Relaxed structures from a DFT study of these cases:
- Hf(NO3)4 adsorbed on methylated amorphous SiO2 (a model of SiOCH), with 2.8 Si-CH3 and 1.4 OH per nm²
- the reaction O-H* + Hf(NO3)4 → O-Hf(NO3)3* + HNO3 on methylated amorphous SiO2 (a model of SiOCH), with 2.8 Si-CH3 and 1.4 OH per nm²

They can include metastable forms and reference structures, such as a clean host or a free molecule. Learned potentials proposed many of the starting structures, and made any amorphous part.

A slab (C4H20HfN4O68Si29), relaxed in r2SCAN+rVV10 with the first 34 atoms held:
126
Lattice="12.0481 0 0 -0.1842 12.0409 0 0 0 32.5" pbc="T T F"
H 6.495 8.504 6
H 1.397 2.37 6.221
H 5.891 4.253 6.189
H 11.44 11.547 6.236
O 0.269 11.59 6.618
O 0.771 2.226 6.933
O 8.161 3.645 7.092
H 10.634 4.226 7.212
Si 6.606 3.958 7.436
Si 6.571 8.685 7.449
Si 0.771 0.764 7.654
O 7.192 10.182 7.744
H 2.94 4.14 7.884
Si 9.444 3.98 8.027
O 5.941 2.668 8.148
O 7.549 7.546 8.092
O 5.076 8.57 8.086
O 2.237 0.405 8.21
O 6.488 5.182 8.481
O 9.145 0.083 8.704
O 11.695 0.874 8.784
O 9.067 5.368 8.81
O 3.884 10.753 8.875
O 9.703 2.679 8.951
Si 7.654 6.183 8.968
Si 7.948 10.878 9
Si 3.326 0.06 9.346
Si 10.2 1.178 9.301
Si 4.285 9.267 9.312
O 8.806 9.659 9.647
O 2.968 8.441 9.835
O 6.863 11.426 10.101
O 5.329 9.28 10.562
O 2.308 11.819 10.685
Si 3.014 4.299 9.326
O 3.02 5.894 9.449
O 4.474 1.162 9.659
Si 5.36 2.515 9.662
O 4.379 3.743 9.992
O 1.798 3.599 10.139
O 7.322 6.456 10.52
Si 2.856 7.018 10.569
O 6.546 2.627 10.78
O 10.332 1.103 10.909
Si 9.196 9.492 11.22
O 1.41 6.777 11.267
O 11.733 3.281 11.55
O 10.659 10.066 11.526
O 4.147 7.019 11.564
Si 1.312 3.316 11.661
O 9.028 7.975 11.719
Si 7.079 11.472 11.716
Si 10.469 2.361 11.918
O 9.033 3.162 11.876
Si 4.978 8.386 11.915
Si 7.565 2.421 12.019
Si 7.691 7.086 11.956
Si 2.018 0.28 12.141
O 7.925 0.854 12.068
O 8.162 10.356 12.101
O 1.952 1.914 12.19
O 0.334 11.807 12.388
O 6.42 7.954 12.513
O 1.72 4.572 12.629
Si 1.178 6.117 12.738
O 5.848 11.274 12.739
Si 11.422 10.609 12.841
O 3.995 9.214 12.884
O 8.032 5.965 13.042
O 2.791 11.585 13.213
O 11.723 6.088 13.35
O 10.759 1.856 13.427
O 0.182 9.328 13.38
O 7.007 2.796 13.493
H 9.177 3.88 13.747
O 1.939 7.195 13.7
O 10.39 11.306 13.932
Si 3.361 10.258 13.954
Si 1.123 8.456 14.381
Si 5.938 11.269 14.407
Si 10.219 0.753 14.461
O 9.106 4.234 14.643
Si 8.508 5.764 14.591
H 7.071 9.17 14.735
H 8.273 10.444 14.725
O 8.695 1.095 14.812
O 6.152 0.764 14.893
Si 7.269 1.928 14.879
Si 11.342 6.394 14.944
O 2.255 9.497 14.874
O 2.545 2.557 15.022
O 9.757 6.743 14.97
O 4.527 10.697 14.956
C 7.272 10.193 15.061
O 1.502 0.665 15.389
H 6.216 5.562 15.438
O 0.133 7.727 15.43
H 11.486 4.036 15.588
N 1.899 1.849 15.727
C 7.115 6.103 15.735
H 6.887 7.171 15.709
O 10.974 0.991 15.945
C 11.853 4.976 16
H 0.895 4.928 16.06
H 7.246 10.212 16.153
O 11.874 10.501 16.191
H 10.442 1.592 16.486
C 7.101 2.822 16.469
H 6.198 3.431 16.483
H 7.952 3.452 16.711
O 10.073 9.346 16.664
H 7.354 5.849 16.768
O 1.513 2.178 16.91
N 10.831 10.225 16.913
H 11.473 5.078 17.019
H 6.987 2.062 17.247
Hf 0.593 0.217 17.359
O 2.56 11.85 17.564
O 10.694 11.035 17.905
N 2.424 10.78 18.277
O 11.308 1.649 18.386
O 1.187 10.512 18.506
O 3.335 10.127 18.669
O 1.008 0.986 19.416
N -0.014 1.758 19.457
O 11.769 2.484 20.357

A slab (C4H20HfN4O68Si29), relaxed in r2SCAN+rVV10 with the first 34 atoms held:
126
Lattice="12.0481 0 0 -0.1842 12.0409 0 0 0 32.5" pbc="T T F"
H 6.495 8.504 6
H 1.397 2.37 6.221
H 5.891 4.253 6.189
H 11.44 11.547 6.236
O 0.269 11.59 6.618
O 0.771 2.226 6.933
O 8.161 3.645 7.092
H 10.634 4.226 7.212
Si 6.606 3.958 7.436
Si 6.571 8.685 7.449
Si 0.771 0.764 7.654
O 7.192 10.182 7.744
H 2.94 4.14 7.884
Si 9.444 3.98 8.027
O 5.941 2.668 8.148
O 7.549 7.546 8.092
O 5.076 8.57 8.086
O 2.237 0.405 8.21
O 6.488 5.182 8.481
O 9.145 0.083 8.704
O 11.695 0.874 8.784
O 9.067 5.368 8.81
O 3.884 10.753 8.875
O 9.703 2.679 8.951
Si 7.654 6.183 8.968
Si 7.948 10.878 9
Si 3.326 0.06 9.346
Si 10.2 1.178 9.301
Si 4.285 9.267 9.312
O 8.806 9.659 9.647
O 2.968 8.441 9.835
O 6.863 11.426 10.101
O 5.329 9.28 10.562
O 2.308 11.819 10.685
Si 3.01 4.298 9.33
O 3.007 5.894 9.466
O 4.473 1.164 9.663
Si 5.366 2.517 9.672
O 4.377 3.744 9.989
O 1.791 3.609 10.15
O 7.293 6.472 10.512
Si 2.849 7.023 10.578
O 6.531 2.636 10.814
O 10.312 1.081 10.903
Si 9.206 9.471 11.212
O 1.41 6.805 11.296
O 11.724 3.248 11.547
O 10.699 9.981 11.484
O 4.134 7.03 11.582
Si 1.293 3.322 11.668
O 9.003 7.962 11.723
Si 7.097 11.46 11.713
Si 10.461 2.321 11.937
O 9.038 3.148 11.87
Si 4.962 8.4 11.915
Si 7.571 2.416 12.047
Si 7.658 7.086 11.955
Si 1.984 0.315 12.115
O 7.908 0.847 12.067
O 8.203 10.366 12.094
O 1.984 1.943 12.208
O 0.279 11.887 12.267
O 6.397 7.973 12.522
O 1.68 4.583 12.643
O 5.869 11.214 12.737
Si 1.153 6.125 12.752
Si 11.454 10.631 12.752
O 3.929 9.234 12.857
O 7.967 5.945 13.026
O 0.427 9.456 13.219
O 11.689 6.151 13.334
O 2.675 11.603 13.261
O 10.755 1.803 13.42
O 7.076 2.761 13.55
H 9.228 3.883 13.731
O 1.928 7.183 13.749
Si 3.354 10.299 13.925
O 10.434 11.219 13.876
Si 1.121 8.491 14.305
Si 5.99 11.222 14.403
Si 10.33 0.679 14.51
O 9.194 4.283 14.609
Si 8.478 5.753 14.568
O 8.775 0.983 14.809
H 7.036 9.074 14.756
H 8.275 10.325 14.762
O 6.233 0.706 14.897
Si 7.387 1.848 14.913
Si 11.259 6.51 14.906
O 9.671 6.823 14.913
O 4.526 10.715 14.92
O 2.288 9.488 14.953
C 7.262 10.091 15.078
O -0.032 7.943 15.281
H 6.238 5.378 15.464
C 7.091 6 15.733
H 6.761 7.041 15.7
O 11.208 0.871 15.84
H 11.444 4.245 15.84
H 0.892 5.178 16.051
C 11.848 5.228 16.075
H 11.719 0.115 16.158
H 7.217 10.12 16.17
C 7.254 2.73 16.508
O 2.456 11.863 16.511
H 6.329 3.303 16.575
O 4.045 6.473 16.604
O 0.299 10.492 16.586
H 8.101 3.38 16.706
H 7.368 5.78 16.764
N 3.508 7.509 16.83
O 4.122 8.634 16.947
O 2.231 7.633 16.98
N 3.742 0.103 17.131
O 4.264 1.167 17.1
H 11.563 5.489 17.097
H 7.214 1.961 17.284
O 10.443 9.719 17.348
Hf 2.28 9.829 17.332
N 11.629 9.711 17.353
O 4.012 11.133 17.785
O 0.312 8.963 18.076
O 1.659 11.033 19.078
O 2.751 9.207 19.357
N 2.179 10.218 19.933
O 2.143 10.373 21.107

A slab (C4H20HfN4O68Si29), relaxed in r2SCAN+rVV10 with the first 34 atoms held:
126
Lattice="12.0481 0 0 -0.1842 12.0409 0 0 0 32.5" pbc="T T F"
H 6.495 8.504 6
H 1.397 2.37 6.221
H 5.891 4.253 6.189
H 11.44 11.547 6.236
O 0.269 11.59 6.618
O 0.771 2.226 6.933
O 8.161 3.645 7.092
H 10.634 4.226 7.212
Si 6.606 3.958 7.436
Si 6.571 8.685 7.449
Si 0.771 0.764 7.654
O 7.192 10.182 7.744
H 2.94 4.14 7.884
Si 9.444 3.98 8.027
O 5.941 2.668 8.148
O 7.549 7.546 8.092
O 5.076 8.57 8.086
O 2.237 0.405 8.21
O 6.488 5.182 8.481
O 9.145 0.083 8.704
O 11.695 0.874 8.784
O 9.067 5.368 8.81
O 3.884 10.753 8.875
O 9.703 2.679 8.951
Si 7.654 6.183 8.968
Si 7.948 10.878 9
Si 3.326 0.06 9.346
Si 10.2 1.178 9.301
Si 4.285 9.267 9.312
O 8.806 9.659 9.647
O 2.968 8.441 9.835
O 6.863 11.426 10.101
O 5.329 9.28 10.562
O 2.308 11.819 10.685
Si 3.017 4.303 9.329
O 3.028 5.897 9.468
O 4.475 1.161 9.662
Si 5.367 2.513 9.672
O 4.38 3.74 9.992
O 1.792 3.619 10.143
O 7.311 6.461 10.518
Si 2.852 7.024 10.582
O 6.53 2.619 10.821
O 10.325 1.087 10.903
Si 9.2 9.481 11.213
O 1.408 6.79 11.286
O 11.718 3.269 11.538
O 10.675 10.037 11.476
O 4.133 7.039 11.591
Si 1.29 3.328 11.657
O 9.025 7.966 11.718
Si 7.091 11.467 11.716
Si 10.462 2.336 11.924
O 9.035 3.156 11.865
Si 4.977 8.4 11.92
Si 7.578 2.409 12.047
Si 7.683 7.086 11.955
Si 1.999 0.306 12.122
O 7.938 0.843 12.071
O 8.168 10.344 12.097
O 1.958 1.936 12.185
O 0.314 11.838 12.341
O 6.416 7.962 12.516
O 1.682 4.578 12.643
Si 1.156 6.126 12.753
Si 11.429 10.608 12.783
O 5.861 11.277 12.751
O 4.002 9.257 12.882
O 8.01 5.962 13.041
O 2.741 11.63 13.243
O 0.27 9.358 13.282
O 10.754 1.817 13.412
O 11.698 6.134 13.358
O 7.089 2.752 13.555
O 1.932 7.18 13.734
H 9.223 3.891 13.754
Si 3.347 10.293 13.94
O 10.403 11.244 13.883
Si 1.13 8.481 14.344
Si 5.962 11.26 14.415
Si 10.333 0.703 14.51
O 9.166 4.275 14.639
Si 8.502 5.77 14.586
H 7.012 9.106 14.738
H 8.248 10.359 14.716
O 6.238 0.736 14.943
O 8.8 1.021 14.885
Si 7.397 1.875 14.937
Si 11.305 6.48 14.943
O 2.26 9.513 14.865
O 2.93 2.161 14.981
O 9.714 6.803 14.965
O 4.498 10.771 14.955
C 7.244 10.122 15.061
H 6.229 5.465 15.439
O 0.062 7.858 15.382
C 7.098 6.053 15.734
H 6.814 7.107 15.708
H 0.105 0.601 15.789
O 11.231 0.876 15.848
H 11.46 4.161 15.755
N 3.017 1.471 15.935
H 0.904 5.079 16.053
C 11.859 5.128 16.058
O 2.245 0.442 16.16
H 7.23 10.15 16.153
C 7.234 2.775 16.523
H 6.326 3.376 16.556
H 8.094 3.401 16.746
H 7.352 5.808 16.766
O 3.87 1.649 16.888
H 11.547 5.324 17.086
H 7.147 2.012 17.302
O 4.948 8.931 17.406
N 4.337 9.915 17.64
O 3.044 9.962 17.714
O 4.879 11.073 17.858
Hf 3.132 0.035 18.144
O 0.895 11.416 18.462
O 1.601 1.427 18.849
N 0.654 0.533 18.859
O 11.592 0.753 19.197
O 4.376 1.221 19.487
O 3.146 11.543 20.248
N 4.14 0.483 20.522
O 4.603 0.674 21.594

A slab (C4H20HfN4O68Si29), relaxed in r2SCAN+rVV10 with the first 34 atoms held:
126
Lattice="12.0481 0 0 -0.1842 12.0409 0 0 0 32.5" pbc="T T F"
H 6.495 8.504 6
H 1.397 2.37 6.221
H 5.891 4.253 6.189
H 11.44 11.547 6.236
O 0.269 11.59 6.618
O 0.771 2.226 6.933
O 8.161 3.645 7.092
H 10.634 4.226 7.212
Si 6.606 3.958 7.436
Si 6.571 8.685 7.449
Si 0.771 0.764 7.654
O 7.192 10.182 7.744
H 2.94 4.14 7.884
Si 9.444 3.98 8.027
O 5.941 2.668 8.148
O 7.549 7.546 8.092
O 5.076 8.57 8.086
O 2.237 0.405 8.21
O 6.488 5.182 8.481
O 9.145 0.083 8.704
O 11.695 0.874 8.784
O 9.067 5.368 8.81
O 3.884 10.753 8.875
O 9.703 2.679 8.951
Si 7.654 6.183 8.968
Si 7.948 10.878 9
Si 3.326 0.06 9.346
Si 10.2 1.178 9.301
Si 4.285 9.267 9.312
O 8.806 9.659 9.647
O 2.968 8.441 9.835
O 6.863 11.426 10.101
O 5.329 9.28 10.562
O 2.308 11.819 10.685
Si 3.014 4.301 9.331
O 3.02 5.896 9.471
O 4.475 1.162 9.662
Si 5.366 2.515 9.672
O 4.38 3.743 9.99
O 1.796 3.61 10.148
O 7.31 6.459 10.518
Si 2.853 7.025 10.584
O 6.53 2.631 10.82
O 10.332 1.091 10.902
Si 9.201 9.479 11.212
O 1.414 6.791 11.296
O 11.72 3.278 11.543
O 10.683 10.017 11.476
O 4.136 7.039 11.589
Si 1.292 3.322 11.663
O 9.023 7.965 11.718
Si 7.098 11.473 11.715
Si 10.467 2.34 11.923
O 9.041 3.163 11.863
Si 4.979 8.402 11.922
O 7.948 0.851 12.045
Si 7.582 2.414 12.039
Si 7.681 7.087 11.954
Si 1.995 0.295 12.125
O 8.176 10.351 12.097
O 1.942 1.925 12.195
O 0.31 11.821 12.331
O 6.418 7.965 12.516
O 1.691 4.571 12.648
Si 1.168 6.119 12.76
Si 11.445 10.583 12.779
O 5.873 11.297 12.757
O 4.012 9.255 12.893
O 8.01 5.965 13.042
O 2.738 11.609 13.234
O 0.293 9.337 13.277
O 10.759 1.812 13.408
O 11.709 6.129 13.364
O 7.101 2.747 13.552
H 9.225 3.902 13.717
O 1.948 7.165 13.749
O 10.416 11.205 13.889
Si 3.353 10.291 13.952
O 3.828 2.617 14.406
Si 1.148 8.471 14.352
Si 5.961 11.277 14.421
Si 10.337 0.676 14.475
O 9.195 4.277 14.607
Si 8.515 5.766 14.582
H 8.241 10.338 14.722
O 8.78 0.945 14.803
H 6.975 9.115 14.76
Si 7.422 1.858 14.922
Si 11.314 6.476 14.947
O 2.271 9.505 14.88
O 6.225 0.756 14.961
O 9.723 6.802 14.968
O 4.505 10.779 14.956
C 7.234 10.128 15.073
H 6.244 5.453 15.445
O 0.072 7.854 15.388
N 3.61 2.165 15.474
O 2.755 1.216 15.709
C 7.119 6.032 15.743
H 6.842 7.088 15.737
O 11.279 0.925 15.767
H 11.464 4.156 15.751
H 0.906 5.072 16.069
C 11.861 5.121 16.064
H 7.218 10.164 16.165
H 11.439 0.213 16.389
C 7.402 2.749 16.523
O 4.196 2.565 16.561
H 6.592 3.471 16.592
H 8.348 3.246 16.719
H 7.383 5.768 16.768
H 11.543 5.308 17.092
H 7.235 1.994 17.296
O 4.627 9.763 17.749
N 4.122 10.831 17.746
O 2.844 11.031 17.695
Hf 3.176 1.152 17.848
O 4.786 11.947 17.809
O 1.034 0.754 18.029
N 0.71 1.997 18.216
O 1.742 2.78 18.17
O 11.654 2.368 18.418
O 4.416 2.334 19.2
O 3.111 0.83 20.014
N 3.998 1.744 20.272
O 4.375 2.005 21.363

A slab (C4H20HfN4O68Si29), relaxed in r2SCAN+rVV10 with the first 34 atoms held:
126
Lattice="12.0481 0 0 -0.1842 12.0409 0 0 0 32.5" pbc="T T F"
H 6.495 8.504 6
H 1.397 2.37 6.221
H 5.891 4.253 6.189
H 11.44 11.547 6.236
O 0.269 11.59 6.618
O 0.771 2.226 6.933
O 8.161 3.645 7.092
H 10.634 4.226 7.212
Si 6.606 3.958 7.436
Si 6.571 8.685 7.449
Si 0.771 0.764 7.654
O 7.192 10.182 7.744
H 2.94 4.14 7.884
Si 9.444 3.98 8.027
O 5.941 2.668 8.148
O 7.549 7.546 8.092
O 5.076 8.57 8.086
O 2.237 0.405 8.21
O 6.488 5.182 8.481
O 9.145 0.083 8.704
O 11.695 0.874 8.784
O 9.067 5.368 8.81
O 3.884 10.753 8.875
O 9.703 2.679 8.951
Si 7.654 6.183 8.968
Si 7.948 10.878 9
Si 3.326 0.06 9.346
Si 10.2 1.178 9.301
Si 4.285 9.267 9.312
O 8.806 9.659 9.647
O 2.968 8.441 9.835
O 6.863 11.426 10.101
O 5.329 9.28 10.562
O 2.308 11.819 10.685
Si 3.017 4.298 9.328
O 3.017 5.893 9.455
O 4.473 1.163 9.66
Si 5.363 2.514 9.664
O 4.384 3.746 9.991
O 1.805 3.592 10.146
O 7.319 6.459 10.518
Si 2.856 7.019 10.572
O 6.546 2.623 10.786
O 10.331 1.099 10.908
Si 9.199 9.489 11.218
O 1.413 6.779 11.274
O 11.735 3.276 11.546
O 10.664 10.06 11.52
O 4.148 7.022 11.566
Si 1.313 3.314 11.666
O 9.029 7.973 11.718
Si 7.081 11.47 11.716
Si 10.47 2.357 11.915
O 9.035 3.16 11.874
Si 4.98 8.388 11.917
Si 7.568 2.417 12.024
Si 7.691 7.085 11.954
Si 2.02 0.28 12.141
O 7.929 0.851 12.07
O 8.166 10.354 12.099
O 1.955 1.915 12.208
O 0.335 11.809 12.391
O 6.423 7.955 12.513
O 1.713 4.57 12.637
Si 1.174 6.117 12.745
O 5.851 11.273 12.741
Si 11.427 10.603 12.835
O 4.001 9.215 12.891
O 8.029 5.956 13.033
O 2.79 11.581 13.21
O 11.716 6.096 13.348
O 10.762 1.847 13.42
O 0.195 9.326 13.37
O 7.021 2.787 13.504
H 9.189 3.88 13.736
O 1.938 7.187 13.714
O 10.39 11.292 13.924
Si 3.36 10.259 13.959
Si 1.125 8.455 14.384
Si 5.942 11.263 14.409
Si 10.236 0.74 14.458
O 9.125 4.236 14.632
Si 8.505 5.757 14.583
H 8.269 10.419 14.685
O 8.718 1.088 14.825
H 7.059 9.154 14.756
O 6.172 0.755 14.904
Si 7.289 1.919 14.89
Si 11.329 6.406 14.941
O 2.257 9.494 14.877
O 9.743 6.75 14.964
O 4.526 10.704 14.961
C 7.276 10.182 15.054
O 2.744 2.284 15.153
O 0.117 7.741 15.426
H 6.237 5.456 15.463
O 1.725 0.405 15.633
H 11.51 4.048 15.558
H 6.797 7.12 15.622
C 7.099 6.074 15.717
N 2.014 1.651 15.845
O 11.04 0.979 15.914
C 11.841 4.989 15.997
H 0.881 4.962 16.091
H 7.285 10.223 16.146
O 11.788 10.505 16.23
H 10.601 1.691 16.403
C 7.124 2.81 16.48
H 6.164 3.325 16.54
H 7.921 3.519 16.677
O 9.996 9.33 16.682
H 7.358 5.904 16.763
O 1.414 2.124 16.88
H 11.426 5.066 17.005
N 10.756 10.201 16.95
H 7.128 2.05 17.266
Hf 0.536 0.168 17.464
O 10.638 10.972 17.977
O 2.64 0.201 18.183
O 1.326 10.434 18.332
O 11.229 1.661 18.362
N 2.46 11.009 18.56
O 3.393 10.466 19.053
N 11.551 1.413 19.598
O 0.411 0.516 19.678
O 11.053 1.962 20.524

A slab (C4H20HfN4O68Si29), relaxed in r2SCAN+rVV10 with the first 34 atoms held:
126
Lattice="12.0481 0 0 -0.1842 12.0409 0 0 0 32.5" pbc="T T F"
H 6.495 8.504 6
H 1.397 2.37 6.221
H 5.891 4.253 6.189
H 11.44 11.547 6.236
O 0.269 11.59 6.618
O 0.771 2.226 6.933
O 8.161 3.645 7.092
H 10.634 4.226 7.212
Si 6.606 3.958 7.436
Si 6.571 8.685 7.449
Si 0.771 0.764 7.654
O 7.192 10.182 7.744
H 2.94 4.14 7.884
Si 9.444 3.98 8.027
O 5.941 2.668 8.148
O 7.549 7.546 8.092
O 5.076 8.57 8.086
O 2.237 0.405 8.21
O 6.488 5.182 8.481
O 9.145 0.083 8.704
O 11.695 0.874 8.784
O 9.067 5.368 8.81
O 3.884 10.753 8.875
O 9.703 2.679 8.951
Si 7.654 6.183 8.968
Si 7.948 10.878 9
Si 3.326 0.06 9.346
Si 10.2 1.178 9.301
Si 4.285 9.267 9.312
O 8.806 9.659 9.647
O 2.968 8.441 9.835
O 6.863 11.426 10.101
O 5.329 9.28 10.562
O 2.308 11.819 10.685
Si 3.017 4.303 9.329
O 3.029 5.898 9.468
O 4.475 1.161 9.662
Si 5.368 2.512 9.672
O 4.38 3.74 9.992
O 1.792 3.62 10.143
O 7.311 6.461 10.518
Si 2.852 7.024 10.581
O 6.53 2.618 10.821
O 10.326 1.088 10.903
Si 9.2 9.481 11.213
O 1.409 6.79 11.285
O 11.718 3.27 11.537
O 10.675 10.039 11.477
O 4.133 7.039 11.591
Si 1.289 3.329 11.657
O 9.025 7.966 11.718
Si 7.091 11.467 11.717
Si 10.462 2.337 11.924
O 9.034 3.156 11.864
Si 4.977 8.401 11.92
Si 7.578 2.408 12.047
Si 7.683 7.087 11.954
Si 1.999 0.306 12.122
O 7.94 0.842 12.071
O 8.167 10.343 12.097
O 1.957 1.936 12.184
O 0.314 11.838 12.344
O 6.416 7.963 12.515
O 1.681 4.578 12.644
Si 1.156 6.127 12.752
Si 11.428 10.61 12.784
O 5.861 11.278 12.751
O 4.002 9.257 12.881
O 8.009 5.964 13.041
O 2.743 11.631 13.242
O 0.266 9.358 13.286
O 10.754 1.819 13.412
O 11.697 6.136 13.356
O 7.089 2.75 13.554
O 1.932 7.182 13.734
H 9.217 3.893 13.754
Si 3.348 10.293 13.94
O 10.402 11.247 13.884
Si 1.13 8.482 14.345
Si 5.962 11.26 14.416
Si 10.334 0.706 14.512
O 9.162 4.277 14.639
Si 8.5 5.773 14.587
H 7.018 9.107 14.726
H 8.25 10.363 14.725
O 6.24 0.735 14.945
O 8.802 1.026 14.89
Si 7.397 1.876 14.938
Si 11.304 6.482 14.941
O 2.26 9.515 14.864
O 2.963 2.16 14.974
O 9.714 6.805 14.964
O 4.499 10.77 14.955
C 7.244 10.121 15.061
H 6.225 5.476 15.44
O 0.064 7.857 15.384
H 11.445 4.163 15.747
C 7.097 6.06 15.735
H 6.818 7.115 15.71
H 0.113 0.609 15.779
O 11.238 0.878 15.846
N 3.026 1.476 15.935
H 0.897 5.068 16.045
O 2.247 0.45 16.148
C 11.853 5.126 16.053
H 7.221 10.137 16.153
C 7.227 2.78 16.52
H 6.31 3.369 16.55
H 8.077 3.42 16.739
H 7.35 5.813 16.767
O 3.856 1.658 16.905
H 11.545 5.322 17.082
H 7.151 2.021 17.303
O 4.92 8.947 17.426
N 4.303 9.929 17.656
O 3.009 9.971 17.722
O 4.84 11.089 17.874
Hf 3.089 0.046 18.148
O 0.848 11.421 18.427
N 0.597 0.538 18.811
O 1.543 1.434 18.822
O 11.528 0.759 19.122
O 4.308 1.231 19.515
O 3.069 11.55 20.255
N 4.054 0.493 20.545
O 4.494 0.686 21.626

A slab (C4H19HfN3O65Si29), relaxed in r2SCAN+rVV10 with the first 34 atoms held:
121
Lattice="12.0481 0 0 -0.1842 12.0409 0 0 0 32.5" pbc="T T F"
H 6.495 8.504 6
H 1.397 2.37 6.221
H 5.891 4.253 6.189
H 11.44 11.547 6.236
O 0.269 11.591 6.618
O 0.771 2.226 6.933
O 8.161 3.645 7.092
H 10.633 4.226 7.212
Si 6.606 3.958 7.436
Si 6.571 8.685 7.449
Si 0.771 0.764 7.654
O 7.192 10.182 7.744
H 2.94 4.14 7.884
Si 9.444 3.98 8.027
O 5.941 2.668 8.148
O 7.549 7.546 8.092
O 5.076 8.57 8.086
O 2.237 0.405 8.21
O 6.488 5.182 8.481
O 9.145 0.083 8.704
O 11.695 0.874 8.784
O 9.067 5.368 8.81
O 3.884 10.753 8.875
O 9.703 2.679 8.951
Si 7.654 6.183 8.968
Si 7.948 10.878 9.001
Si 3.326 0.06 9.347
Si 10.2 1.178 9.301
Si 4.285 9.267 9.312
O 8.806 9.659 9.647
O 2.968 8.441 9.835
O 6.863 11.426 10.101
O 5.329 9.28 10.562
O 2.308 11.819 10.685
Si 3.017 4.299 9.333
O 3.002 5.892 9.478
O 4.471 1.166 9.663
Si 5.368 2.515 9.671
O 4.389 3.75 9.988
O 1.811 3.59 10.158
O 7.306 6.464 10.516
Si 2.847 7.027 10.588
O 6.535 2.621 10.815
O 10.329 1.09 10.903
Si 9.208 9.476 11.208
O 1.41 6.798 11.308
O 11.729 3.269 11.539
O 10.693 10.016 11.46
O 4.137 7.035 11.585
Si 1.301 3.319 11.673
O 9.021 7.965 11.718
Si 7.1 11.464 11.715
Si 10.469 2.342 11.919
O 9.039 3.156 11.87
Si 4.967 8.406 11.921
Si 7.579 2.408 12.041
Si 7.673 7.092 11.953
Si 2.012 0.293 12.134
O 7.943 0.844 12.064
O 8.191 10.354 12.093
O 1.958 1.928 12.23
O 0.322 11.826 12.342
O 6.41 7.971 12.516
O 1.686 4.576 12.652
O 5.875 11.258 12.746
Si 1.159 6.124 12.772
Si 11.441 10.59 12.768
O 3.972 9.254 12.866
O 7.997 5.964 13.037
O 0.275 9.347 13.287
O 2.751 11.624 13.257
O 10.771 1.817 13.407
O 11.699 6.127 13.376
O 7.081 2.747 13.547
H 9.213 3.902 13.738
O 1.932 7.172 13.762
O 10.388 11.225 13.851
Si 3.359 10.287 13.964
Si 1.136 8.483 14.361
Si 5.981 11.228 14.413
Si 10.317 0.683 14.461
O 9.169 4.284 14.625
Si 8.496 5.776 14.58
H 7.078 9.093 14.698
H 8.292 10.362 14.719
O 6.255 0.705 14.939
O 8.796 1.012 14.852
Si 7.386 1.858 14.92
O 2.261 9.513 14.88
O 4.547 10.7 14.949
Si 11.293 6.493 14.953
O 9.701 6.819 14.956
C 7.288 10.105 15.045
O 3.508 2.096 15.339
H 6.229 5.446 15.436
O 0.049 7.871 15.391
C 7.092 6.044 15.731
H 6.797 7.095 15.703
O 11.263 0.802 15.77
H 11.399 4.189 15.787
N 2.58 1.681 15.942
O 2.355 0.409 16.136
H 0.857 5.07 16.098
C 11.816 5.149 16.091
H 7.257 10.108 16.138
O 1.669 2.418 16.483
C 7.247 2.761 16.507
H 6.325 3.34 16.557
H 8.093 3.414 16.702
H 7.351 5.802 16.762
H 11.494 5.36 17.113
Hf 0.489 0.679 17.183
H 7.204 2.003 17.294
O 0.665 10.599 17.36
N 11.701 10.366 18.151
O 11.053 11.445 18.437
O 11.725 2.203 18.488
O 11.422 9.29 18.553
O 1.454 1.167 19.144
N 0.578 2.071 19.42
O 0.581 2.72 20.413
